Relaxed structures: R3m RbIO3(11-20) on Cmcm Sr2Ta2O7(010)

3 cells of RbIO3(11-20) on 4 of Sr2Ta2O7(010), with [2-201] along [100]; the film is strained by +3.8% and +2.2% in the plane and −1.6% along its normal. The learned potential PET-MAD placed the film on the substrate, for up to three pairs of terminations. DFT then relaxed up to 6 Å on each side of the interface, with the rest of the substrate held and the rest of the film rigid, and the same atoms of each slab alone.

The interface (18 I, 166 O, 18 Rb, 32 Sr and 32 Ta atoms), relaxed in r2SCAN+rVV10:
266
Lattice="7.9098 0 0 0 11.3787 0 0 0 57.6" pbc="T T F"
O 1.979 2.858 6.622
O 5.934 2.858 6.622
O 1.978 5.657 6.634
O 5.933 5.657 6.634
O 1.979 8.547 6.622
O 5.934 8.547 6.622
O 1.978 11.347 6.634
O 5.933 11.347 6.634
Sr 0 4.257 7.127
Sr 3.955 4.257 7.127
Sr 0 9.946 7.127
Sr 3.955 9.946 7.127
Ta 1.979 1.418 7.74
Ta 5.934 1.418 7.74
Ta 1.979 7.107 7.74
Ta 5.934 7.107 7.74
O 0 1.422 8.104
O 3.955 1.422 8.104
O 0 7.112 8.104
O 3.955 7.112 8.104
O 1.977 0.03 9.471
O 5.932 0.03 9.471
O 1.975 2.824 9.462
O 5.929 2.824 9.462
O 1.977 5.72 9.471
O 5.932 5.72 9.471
O 1.975 8.513 9.462
O 5.929 8.513 9.462
Sr 0.005 1.424 10.707
Sr 3.96 1.424 10.707
Ta 1.982 4.268 10.695
Ta 5.937 4.268 10.695
Sr 0.005 7.113 10.707
Sr 3.96 7.113 10.707
Ta 1.982 9.958 10.695
Ta 5.937 9.958 10.695
O 0 4.267 10.903
O 3.955 4.267 10.903
O 0 9.956 10.903
O 3.955 9.956 10.903
O 1.977 0 12.185
O 5.932 0 12.185
O 1.977 2.845 12.185
O 5.932 2.845 12.185
O 1.977 5.689 12.185
O 5.932 5.689 12.185
O 1.977 8.534 12.185
O 5.932 8.534 12.185
O 0 1.422 13.466
O 3.955 1.422 13.466
O 0 7.112 13.466
O 3.955 7.112 13.466
Sr 0 4.267 13.64
Sr 3.955 4.267 13.64
Sr 0 9.956 13.64
Sr 3.955 9.956 13.64
Ta 1.977 1.422 13.681
Ta 5.932 1.422 13.681
Ta 1.977 7.112 13.681
Ta 5.932 7.112 13.681
O 1.977 2.893 14.89
O 5.932 2.893 14.89
O 1.977 5.641 14.89
O 5.932 5.641 14.89
O 1.977 8.582 14.89
O 5.932 8.582 14.89
O 1.977 11.331 14.89
O 5.932 11.331 14.89
O 0 4.267 16.249
O 3.955 4.267 16.249
O 0 9.956 16.249
O 3.955 9.956 16.249
Ta 1.977 4.267 16.535
Ta 5.932 4.267 16.535
Ta 1.977 9.956 16.535
Ta 5.932 9.956 16.535
O 1.977 2.907 17.807
O 5.932 2.907 17.807
O 1.977 5.627 17.807
O 5.932 5.627 17.807
O 1.977 8.596 17.807
O 5.932 8.596 17.807
O 1.977 11.317 17.807
O 5.932 11.317 17.807
Sr 0 1.422 17.973
Sr 3.955 1.422 17.973
Sr 0 7.112 17.973
Sr 3.955 7.112 17.973
Sr 1.977 4.267 19.989
Sr 5.932 4.267 19.989
Sr 1.977 9.956 19.989
Sr 5.932 9.956 19.989
O 0 0.062 20.155
O 3.955 0.062 20.155
O 0 2.783 20.155
O 3.955 2.783 20.155
O 0 5.751 20.155
O 3.955 5.751 20.155
O 0 8.472 20.155
O 3.955 8.472 20.155
Ta 0 1.422 21.426
Ta 3.955 1.422 21.426
Ta 0 7.112 21.426
Ta 3.955 7.112 21.426
O 1.977 1.422 21.713
O 5.932 1.422 21.713
O 1.977 7.112 21.713
O 5.932 7.112 21.713
O 0 0.048 23.072
O 3.955 0.048 23.072
O 0 2.796 23.072
O 3.955 2.796 23.072
O 0 5.737 23.072
O 3.955 5.737 23.072
O 0 8.486 23.072
O 3.955 8.486 23.072
Sr 1.977 1.422 24.322
Sr 5.932 1.422 24.322
Ta 0 4.267 24.28
Ta 3.955 4.267 24.28
Sr 1.977 7.112 24.322
Sr 5.932 7.112 24.322
Ta 0 9.956 24.28
Ta 3.955 9.956 24.28
O 1.977 4.267 24.496
O 5.932 4.267 24.496
O 1.977 9.956 24.496
O 5.932 9.956 24.496
O 0 0 25.777
O 3.955 0 25.777
O 0 2.845 25.777
O 3.955 2.845 25.777
O 0 5.689 25.777
O 3.955 5.689 25.777
O 0 8.534 25.777
O 3.955 8.534 25.777
O 5.938 7.093 27.04
O 5.929 1.278 27.082
O 1.975 1.563 27.088
O 1.982 7.144 27.098
Sr 1.98 4.29 27.173
Sr 5.941 9.946 27.238
Ta 3.956 1.413 27.255
Ta 7.906 1.417 27.267
Sr 5.942 4.299 27.259
Ta 3.967 7.123 27.285
Ta 7.907 7.119 27.285
Sr 1.978 9.906 27.289
O 3.737 0.015 28.534
O 7.734 2.839 28.513
O 4.11 2.865 28.476
O 3.987 5.639 28.463
O 7.904 5.638 28.473
O 4.042 8.596 28.484
O 7.841 8.596 28.477
O 0.203 11.37 28.512
O 1.972 4.058 29.642
O 5.931 10.24 29.784
O 5.937 4.385 30.016
O 1.982 9.719 29.972
Ta 3.906 4.234 30.134
Ta 0.06 4.282 30.184
Ta 7.876 9.934 30.221
Ta 3.986 9.951 30.233
Sr 1.999 1.393 30.421
Sr 5.99 1.444 30.929
Sr 5.875 6.823 31.158
O 0.135 0.009 31.308
O 3.889 2.818 31.275
O 0.145 2.852 31.314
O 3.655 5.643 31.293
O 3.887 0.009 31.359
O 0.176 5.672 31.378
O 7.614 8.533 31.372
O 4.183 8.555 31.402
Sr 1.958 7.424 31.514
O 6.311 1.845 33.319
O 1.673 9.256 33.371
O 5.239 5.995 33.481
O 2.408 6.356 33.801
I 3.713 5.077 33.883
Rb 7.573 4.46 34.041
Rb 1.229 0.778 34.274
I 0.355 8.582 34.421
Rb 4.338 8.661 34.399
I 5.232 0.97 34.492
O 7.071 9.937 34.513
O 3.877 2.147 34.619
O 3.917 5.082 35.67
O 6.208 1.311 35.974
O 6.74 7.004 36.049
O 1.194 8.777 36.006
O 3.783 10.852 36.048
O 1.182 3.236 36.051
O 4.424 7.897 37.318
I 5.611 6.518 37.39
O 1.59 0.242 37.542
I 0.195 2.731 37.487
Rb 4.029 2.731 37.488
O 6.918 4.103 37.545
Rb 1.597 6.328 37.47
I 2.832 10.3 37.502
Rb 6.743 10.231 37.551
O 1.311 3.249 38.835
O 6.584 7.042 38.835
O 3.948 10.835 38.835
O 6.583 1.357 39.228
O 3.946 5.15 39.228
O 1.31 8.943 39.228
Rb 1.484 0.781 40.586
I 5.464 0.886 40.584
O 4.186 2.22 40.584
Rb 6.758 4.574 40.586
I 2.827 4.679 40.584
O 1.549 6.013 40.584
Rb 4.121 8.367 40.586
I 0.191 8.472 40.584
O 6.822 9.806 40.584
O 6.584 1.353 41.941
O 3.948 5.146 41.941
O 1.311 8.939 41.941
O 1.31 3.254 42.334
O 6.583 7.047 42.334
O 3.946 10.84 42.334
O 1.549 0.324 43.691
Rb 4.121 2.678 43.692
I 0.191 2.783 43.691
O 6.822 4.117 43.691
Rb 1.484 6.471 43.692
I 5.464 6.576 43.691
O 4.186 7.91 43.691
Rb 6.758 10.264 43.692
I 2.827 10.368 43.691
O 1.311 3.249 45.047
O 6.584 7.042 45.047
O 3.948 10.835 45.047
O 6.583 1.357 45.44
O 3.946 5.15 45.44
O 1.31 8.943 45.44
Rb 1.454 0.685 46.783
I 5.48 0.817 46.806
O 4.256 2.18 46.783
Rb 6.727 4.478 46.783
I 2.843 4.61 46.806
O 1.619 5.973 46.783
Rb 4.09 8.27 46.783
I 0.207 8.403 46.806
O 6.893 9.766 46.783
O 6.464 1.337 48.264
O 1.121 3.127 48.297
O 3.827 5.13 48.264
O 6.394 6.92 48.297
O 1.19 8.923 48.264
O 3.758 10.713 48.297
Rb 4.201 2.704 49.848
Rb 1.564 6.497 49.848
Rb 6.838 10.29 49.848
O 1.664 0.362 49.891
I 0.374 2.915 49.949
O 6.937 4.155 49.891
I 5.647 6.708 49.949
O 4.3 7.948 49.891
I 3.011 10.501 49.949
O 1.636 3.755 50.944
O 6.909 7.548 50.944
O 4.273 11.341 50.944

The strained slab of R3m RbIO3(11-20) alone (18 I, 54 O and 18 Rb atoms), relaxed in r2SCAN+rVV10:
90
Lattice="7.9098 0 0 0 11.3787 0 0 0 30.72" pbc="T T F"
O 6.896 1.826 6.575
O 4.259 5.619 6.575
O 1.623 9.412 6.575
I 5.644 1.018 7.581
O 4.33 2.274 7.643
I 3.007 4.811 7.581
O 1.693 6.067 7.643
I 0.371 8.604 7.581
O 6.966 9.859 7.643
Rb 1.572 0.795 7.663
Rb 6.845 4.588 7.663
Rb 4.208 8.381 7.663
O 6.405 1.251 9.207
O 1.227 3.235 9.25
O 3.769 5.044 9.207
O 6.5 7.028 9.25
O 1.132 8.837 9.207
O 3.863 10.821 9.25
O 1.674 0.29 10.71
Rb 4.123 2.604 10.738
I 0.246 2.724 10.697
O 6.947 4.083 10.71
Rb 1.486 6.397 10.738
I 5.519 6.517 10.697
O 4.311 7.876 10.71
Rb 6.76 10.19 10.738
I 2.882 10.31 10.697
O 1.333 3.261 12.058
O 6.607 7.054 12.058
O 3.97 10.847 12.058
O 6.606 1.369 12.45
O 3.969 5.162 12.45
O 1.332 8.955 12.45
Rb 1.507 0.793 13.808
I 5.486 0.898 13.807
O 4.208 2.232 13.807
Rb 6.78 4.586 13.808
I 2.85 4.691 13.807
O 1.571 6.025 13.807
Rb 4.143 8.379 13.808
I 0.213 8.484 13.807
O 6.845 9.818 13.807
O 6.607 1.365 15.164
O 3.97 5.158 15.164
O 1.333 8.95 15.164
O 1.332 3.266 15.557
O 6.606 7.059 15.557
O 3.969 10.851 15.557
O 1.571 0.336 16.913
Rb 4.143 2.689 16.914
I 0.213 2.795 16.913
O 6.845 4.129 16.913
Rb 1.507 6.482 16.914
I 5.486 6.587 16.913
O 4.208 7.922 16.913
Rb 6.78 10.275 16.914
I 2.85 10.38 16.913
O 1.333 3.261 18.27
O 6.607 7.054 18.27
O 3.97 10.847 18.27
O 6.606 1.369 18.663
O 3.969 5.162 18.663
O 1.332 8.955 18.663
Rb 1.476 0.696 20.006
I 5.502 0.829 20.029
O 4.278 2.192 20.005
Rb 6.749 4.489 20.006
I 2.866 4.622 20.029
O 1.642 5.985 20.005
Rb 4.112 8.282 20.006
I 0.229 8.415 20.029
O 6.915 9.778 20.005
O 6.486 1.349 21.486
O 1.143 3.139 21.52
O 3.849 5.142 21.486
O 6.417 6.932 21.52
O 1.213 8.935 21.486
O 3.78 10.724 21.52
O 1.686 0.374 23.113
Rb 4.223 2.716 23.071
O 6.959 4.167 23.113
Rb 1.587 6.509 23.071
O 4.323 7.96 23.113
Rb 6.86 10.302 23.071
I 0.396 2.927 23.171
I 5.67 6.72 23.171
I 3.033 10.513 23.171
O 1.659 3.767 24.167
O 6.932 7.56 24.167
O 4.295 11.353 24.167
